Relaxed surfaces of Zr2Ni3Si4 (Cmce)

Miller indices refer to the conventional cell with roughly a = 5.2 Å, b = 13.8 Å, c = 6.9 Å. A slab's termination, or an adsorbate's site, needn't be the most stable one. Unless it was free, the lattice is the bulk crystal's, which may come from another functional.

A (101) slab (30 Ni, 40 Si and 20 Zr atoms), relaxed in r2SCAN:
90
Lattice="8.5983 0 0 0 13.6962 0 0 0 24.0788" pbc="T T F"
Si 3.803 0.694 7.634
Zr 1.127 1.603 7.61
Zr 5.426 12.093 7.61
Si 8.103 13.003 7.634
Si 1.747 4.334 7.909
Si 5.867 4.387 7.87
Si 7.946 6.003 7.859
Si 3.647 7.693 7.859
Si 1.568 9.309 7.87
Si 6.046 9.362 7.909
Ni 3.838 3.066 7.966
Ni 1.538 6.73 8.018
Ni 5.838 6.967 8.018
Ni 8.137 10.63 7.966
Ni 8.089 3.74 8.109
Ni 3.79 9.956 8.109
Zr 6.396 1.451 8.33
Zr 2.097 12.246 8.33
Zr 3.78 5.408 9.439
Zr 8.08 8.288 9.439
Ni 4.336 0.032 9.944
Si 2.208 0.839 9.935
Si 8.493 2.427 9.921
Si 6.461 5.984 9.95
Si 2.162 7.713 9.95
Si 4.194 11.27 9.921
Si 6.507 12.857 9.935
Ni 0.037 13.665 9.944
Ni 2.161 3.12 9.979
Ni 6.46 10.576 9.979
Si 4.429 2.47 10.06
Ni 6.492 3.708 10.081
Ni 2.193 9.988 10.081
Si 0.13 11.226 10.06
Zr 0.531 5.388 10.385
Zr 4.83 8.308 10.385
Zr 6.507 1.424 11.639
Zr 2.208 12.273 11.639
Si 2.64 4.38 11.882
Si 6.939 9.317 11.882
Si 0.59 0.825 12.039
Ni 0.59 3.118 12.039
Ni 4.889 3.714 12.039
Si 4.889 5.993 12.039
Ni 2.74 6.848 12.039
Ni 7.039 6.848 12.039
Si 0.59 7.703 12.039
Ni 0.59 9.983 12.039
Ni 4.889 10.578 12.039
Si 4.889 12.871 12.039
Si 7.138 4.38 12.197
Si 2.839 9.317 12.197
Zr 3.271 1.424 12.439
Zr 7.571 12.273 12.439
Zr 0.65 5.388 13.694
Zr 4.949 8.308 13.694
Si 5.35 2.47 14.018
Ni 3.286 3.708 13.998
Ni 7.585 9.988 13.998
Si 1.051 11.226 14.018
Ni 5.443 0.032 14.134
Si 7.571 0.839 14.144
Ni 7.618 3.12 14.1
Si 3.317 5.984 14.129
Si 7.616 7.713 14.129
Ni 3.318 10.576 14.1
Si 3.272 12.857 14.144
Ni 1.143 13.665 14.134
Si 1.286 2.427 14.157
Si 5.585 11.27 14.157
Zr 5.998 5.408 14.639
Zr 1.699 8.288 14.639
Zr 3.382 1.451 15.749
Zr 7.681 12.246 15.749
Ni 1.69 3.74 15.97
Ni 5.989 9.956 15.97
Ni 5.941 3.066 16.113
Ni 8.24 6.73 16.061
Ni 3.941 6.967 16.061
Ni 1.642 10.63 16.113
Si 8.032 4.334 16.17
Si 3.911 4.387 16.209
Si 1.833 6.003 16.219
Si 6.132 7.693 16.219
Si 8.211 9.309 16.209
Si 3.732 9.362 16.17
Si 5.975 0.694 16.445
Si 1.676 13.003 16.445
Zr 0.054 1.603 16.468
Zr 4.353 12.093 16.468

A (111) slab (18 Ni, 24 Si and 12 Zr atoms), relaxed in r2SCAN with the first 20 atoms held:
54
Lattice="7.3212 0 0 -1.8314 8.401 0 0 0 26.4817" pbc="T T F"
Si 3.154 7.77 11.067
Si 6.07 1.927 11.458
Ni 0 0 11.703
Ni -0.916 4.2 11.703
Si -0.581 6.474 11.948
Si 2.336 0.631 12.339
Si 1.42 4.588 12.51
Ni 1.546 6.937 12.604
Ni 3.028 2.86 12.779
Zr 4.152 5.855 12.88
Si 5.155 3.324 13.436
Zr 5.068 0.555 13.656
Zr 0.422 2.238 13.706
Si -1.496 7.87 13.926
Zr -0.494 5.338 14.483
Ni 0.63 8.334 14.583
Ni 2.113 4.257 14.758
Si 2.238 6.605 14.853
Si 3.154 2.162 15.024
Si 4.239 4.72 15.415
Si -1.153 7.829 7.547
Si 1.012 3.873 7.85
Ni -0.148 5.831 7.909
Ni 1.277 1.604 8.065
Si 2.245 6.082 8.353
Si 3.504 1.667 8.547
Ni 3.177 3.956 8.745
Zr 5.923 3.041 8.907
Ni 3.081 8.26 8.851
Si 7.011 0.56 9.404
Zr 4.993 6.151 9.625
Zr 0.534 7.837 9.764
Si 0.295 5.069 9.957
Zr 1.35 2.576 10.541
Ni 2.427 5.514 10.67
Ni 3.951 1.451 10.874
Si 4.084 3.811 10.88
Ni 5.488 2.796 15.686
Ni 4.532 6.99 15.673
Si 6.674 0.88 15.922
Si 0.441 3.457 16.309
Ni 1.492 1.372 16.411
Si -0.442 7.393 16.427
Ni 1.228 5.705 16.633
Zr 4.123 0.255 16.913
Zr 3.125 3.371 17.563
Zr 5.882 5.04 17.639
Si 3.267 6.203 17.821
Si 5.689 2.294 18.069
Zr 5.16 8.213 18.377
Ni 0.579 2.756 18.48
Ni 0.417 7.132 18.517
Si 2.125 1.033 18.674
Si 1.121 4.943 18.836

A (131) slab (24 Ni, 32 Si and 16 Zr atoms), relaxed in r2SCAN:
72
Lattice="8.5983 0 0 -3.9202 9.2384 0 0 0 27.1017" pbc="T T F"
Si 4.547 0.938 7.727
Si 0.487 0.847 7.796
Si 1.366 7.808 7.969
Ni 6.826 1.006 8.113
Zr -1.343 8.303 8.191
Ni 2.529 1.778 8.414
Si 4.107 4.953 8.429
Zr 3.986 7.726 8.724
Ni 6.121 5.721 8.989
Ni 2.043 5.717 9.098
Zr -0.133 3.283 9.155
Si -0.193 6.141 9.311
Zr 5.245 2.824 9.776
Si 2.547 3.596 9.767
Ni 1.397 9.222 9.777
Ni 1.04 0.385 10.085
Si 7.36 0.996 10.325
Si 3.283 0.895 10.406
Si -2.531 7.425 10.573
Si 2.04 7.311 10.785
Si -1.749 4.774 10.938
Ni -0.273 7.829 11.017
Zr 4.147 5.505 11.241
Si 0.994 2.183 11.438
Ni 4.057 8.301 11.487
Zr 0.894 4.949 11.714
Ni 3.14 2.804 11.947
Ni -1.165 2.772 12.005
Zr 5.324 0.603 12.324
Si 5.294 3.396 12.545
Ni -1.771 6.45 12.549
Zr 2.104 0.054 12.902
Si 8.021 0.755 13.006
Ni 2.514 6.931 13.041
Si 0.242 7.438 13.33
Si 4.818 7.33 13.479
Si 2.979 4.683 13.623
Si -1.043 4.575 13.772
Si 3.696 2.02 14.095
Ni 5.283 5.083 14.061
Zr 1.015 2.721 14.2
Ni 0.969 5.563 14.552
Si 2.503 8.617 14.557
Zr 6.393 2.172 14.778
Ni 4.284 0.002 15.097
Ni 4.657 9.209 15.154
Zr -1.695 7.064 15.388
Ni 3.74 3.712 15.615
Si 2.125 0.592 15.664
Zr 3.65 6.509 15.86
Ni -0.529 4.185 16.085
Si 0.948 7.239 16.164
Si 5.757 4.702 16.317
Si 1.73 4.588 16.528
Si -0.164 1.88 16.696
Si 4.357 1.779 16.777
Ni 2.079 2.39 17.016
Ni 6.4 2.791 17.325
Si -3.349 8.417 17.334
Zr 2.552 9.189 17.326
Si -0.608 5.872 17.791
Zr -0.668 8.73 17.947
Ni 5.754 6.296 18.004
Ni 1.676 6.292 18.113
Zr 3.811 4.288 18.378
Ni 0.59 0.997 18.688
Si 3.69 7.06 18.673
Zr 0.542 3.711 18.911
Ni 4.891 1.769 18.989
Si 6.431 4.205 19.133
Si 2.632 1.928 19.306
Si 7.17 1.837 19.374

A (110) slab (18 Ni, 24 Si and 12 Zr atoms), relaxed in r2SCAN:
54
Lattice="6.864 0 0 0 7.3212 0 0 0 28.9316" pbc="T T F"
Si 1.676 3.996 7.562
Si 3.345 0.383 7.694
Zr 0.85 1.434 7.955
Ni 3.402 2.72 8.444
Ni 1.597 6.13 8.361
Ni 5.094 6.66 8.656
Zr 6.199 4.153 8.958
Si 5.2 1.565 9.115
Si 3.534 5.042 9.055
Si 1.73 3.082 9.931
Si 0.119 6.843 9.939
Zr 2.739 0.466 10.383
Ni 1.752 5.207 10.744
Ni 6.852 1.84 10.805
Ni 5.131 5.745 10.974
Zr 4.112 3.171 11.322
Si 5.147 0.592 11.688
Si 6.73 4.145 11.698
Si 1.708 2.159 12.349
Si 3.287 5.88 12.404
Zr 0.669 6.888 12.747
Ni 1.699 4.29 13.163
Ni 3.438 0.917 13.264
Ni 5.176 4.852 13.355
Zr 6.178 2.242 13.749
Si 3.579 3.251 14.113
Si 5.147 6.983 14.156
Si 1.715 1.253 14.776
Si 0.147 4.986 14.818
Zr 2.746 5.995 15.183
Ni 1.744 3.385 15.577
Ni 0.006 7.32 15.667
Ni 5.131 3.947 15.768
Zr 4.101 1.349 16.185
Si 6.719 2.357 16.528
Si 5.14 6.078 16.583
Si 1.715 0.323 17.243
Si 3.298 4.092 17.233
Zr 0.68 5.065 17.609
Ni 1.699 2.492 17.957
Ni 3.42 6.397 18.127
Ni 5.184 3.03 18.188
Zr 6.171 0.45 18.549
Si 3.551 1.394 18.993
Si 5.162 5.154 19.001
Si 1.768 6.672 19.817
Si 0.102 3.195 19.877
Zr 2.767 4.084 19.973
Ni 1.662 1.577 20.276
Ni 6.834 5.517 20.487
Ni 5.029 2.107 20.571
Zr 4.282 6.803 20.976
Si 6.777 0.533 21.238
Si 5.108 4.241 21.37
